Relaxed surfaces of La4Sb2Sn (I-42d)

Miller indices refer to the conventional cell with roughly a = 9.7 Å, c = 9.7 Å. A slab's termination, or an adsorbate's site, needn't be the most stable one. Unless it was free, the lattice is the bulk crystal's, which may come from another functional.

A (100) slab (16 La, 8 Sb and 4 Sn atoms), relaxed in RPBE with the first 11 atoms held:
28
Lattice="9.8441 0 0 0 9.8532 0 0 0 24.9321" pbc="T T F"
Sb 8.616 3.695 10.957
Sb 6.15 8.622 10.957
La 9.168 0.541 11.655
La 5.598 1.923 11.655
Sb 2.461 1.232 12.19
La 1.764 4.386 12.742
La 3.158 7.931 12.742
Sn 4.922 4.927 13.418
Sn 0 7.39 13.418
La 8.08 4.386 14.095
La 6.686 7.931 14.095
La 7.952 2.968 7.969
La 6.814 9.349 7.969
Sn 9.823 0.301 8.421
Sn 4.943 2.162 8.421
La 1.861 3.014 9.303
La 3.061 9.302 9.303
Sb 2.461 6.158 9.863
La 5.552 5.421 10.228
La 9.214 6.895 10.228
Sb 7.383 1.232 14.449
La 0.657 0.675 15.045
La 4.265 1.788 15.045
Sb 1.672 3.646 16
Sb 3.25 8.67 16
La 4.33 5.692 16.451
La 0.592 6.625 16.451
Sb 7.383 6.158 16.829

A (100) slab (16 La, 8 Sb and 4 Sn atoms), relaxed in RPBE with the first 18 atoms held:
28
Lattice="9.8441 0 0 0 9.8532 0 0 0 24.9321" pbc="T T F"
La 7.952 2.968 6.719
La 6.814 9.349 6.719
Sn 9.823 0.301 7.171
Sn 4.943 2.162 7.171
La 1.861 3.014 8.053
La 3.061 9.302 8.053
Sb 2.461 6.158 8.613
La 5.552 5.421 8.978
La 9.214 6.895 8.978
Sb 8.616 3.695 9.707
Sb 6.15 8.622 9.707
La 9.168 0.541 10.405
La 5.598 1.923 10.405
Sb 2.461 1.232 10.94
La 1.764 4.386 11.492
La 3.158 7.931 11.492
Sn 4.922 4.927 12.168
Sn 0 7.39 12.168
La 8.047 4.334 12.978
La 6.719 7.982 12.978
Sb 7.383 1.232 13.233
La 0.671 0.661 13.79
La 4.251 1.803 13.79
Sb 1.639 3.646 14.749
Sb 3.283 8.67 14.749
La 4.32 5.674 15.208
La 0.602 6.642 15.208
Sb 7.383 6.158 15.657

A (100) slab with N added as an adsorbate (16 La, 1 N, 8 Sb and 4 Sn atoms), relaxed in RPBE with the first 17 atoms held:
29
Lattice="9.8441 0 0 0 9.8532 0 0 0 24.9321" pbc="T T F"
Sb 7.383 6.158 6.853
La 4.33 5.692 7.231
La 0.592 6.625 7.231
Sb 1.672 3.646 7.683
Sb 3.25 8.67 7.683
La 0.657 0.675 8.637
La 4.265 1.788 8.637
Sb 7.383 1.232 9.233
La 8.08 4.386 9.587
La 6.686 7.931 9.587
Sn 4.922 4.927 10.264
Sn 0 7.39 10.264
La 1.764 4.386 10.94
La 3.158 7.931 10.94
Sb 2.461 1.232 11.492
La 9.168 0.541 12.027
La 5.598 1.923 12.027
Sb 8.776 3.658 12.642
Sb 6.095 8.638 12.752
La 5.539 5.53 13.66
La 9.006 6.767 13.729
Sb 2.372 6.215 13.89
La 1.882 3.012 14.385
La 3.015 9.373 14.423
N 7.427 5.68 15.045
Sn 9.779 0.417 15.296
Sn 4.985 2.245 15.275
La 7.911 3.627 15.744
La 6.792 9.462 15.706

A (100) slab with N added as an adsorbate (16 La, 1 N, 8 Sb and 4 Sn atoms), relaxed in RPBE with the first 17 atoms held:
29
Lattice="9.8441 0 0 0 9.8532 0 0 0 24.9321" pbc="T T F"
Sb 7.383 6.158 6.853
La 4.33 5.692 7.231
La 0.592 6.625 7.231
Sb 1.672 3.646 7.683
Sb 3.25 8.67 7.683
La 0.657 0.675 8.637
La 4.265 1.788 8.637
Sb 7.383 1.232 9.233
La 8.08 4.386 9.587
La 6.686 7.931 9.587
Sn 4.922 4.927 10.264
Sn 0 7.39 10.264
La 1.764 4.386 10.94
La 3.158 7.931 10.94
Sb 2.461 1.232 11.492
La 9.168 0.541 12.027
La 5.598 1.923 12.027
Sb 8.649 3.672 12.729
Sb 6.119 8.645 12.729
La 5.575 5.553 13.515
La 9.192 6.764 13.516
Sb 2.462 6.158 13.846
La 1.765 2.944 14.464
La 3.159 9.372 14.464
Sn 9.785 0.206 15.255
Sn 4.982 2.256 15.256
N 7.383 6.157 15.256
La 7.761 3.919 15.802
La 7.006 8.399 15.801

A (100) slab (16 La, 8 Sb and 4 Sn atoms), relaxed in RPBE with the first 17 atoms held:
28
Lattice="9.8441 0 0 0 9.8532 0 0 0 24.9321" pbc="T T F"
Sb 7.383 6.158 6.853
La 4.33 5.692 7.231
La 0.592 6.625 7.231
Sb 1.672 3.646 7.683
Sb 3.25 8.67 7.683
La 0.657 0.675 8.637
La 4.265 1.788 8.637
Sb 7.383 1.232 9.233
La 8.08 4.386 9.587
La 6.686 7.931 9.587
Sn 4.922 4.927 10.264
Sn 0 7.39 10.264
La 1.764 4.386 10.94
La 3.158 7.931 10.94
Sb 2.461 1.232 11.492
La 9.168 0.541 12.027
La 5.598 1.923 12.027
Sb 8.6 3.769 12.767
Sb 6.165 8.547 12.768
La 5.543 5.388 13.459
La 9.222 6.928 13.461
Sb 2.461 6.161 13.822
La 1.866 3.016 14.373
La 3.052 9.306 14.373
Sn 9.816 0.312 15.266
Sn 4.945 2.156 15.265
La 7.949 2.973 15.736
La 6.811 9.351 15.737
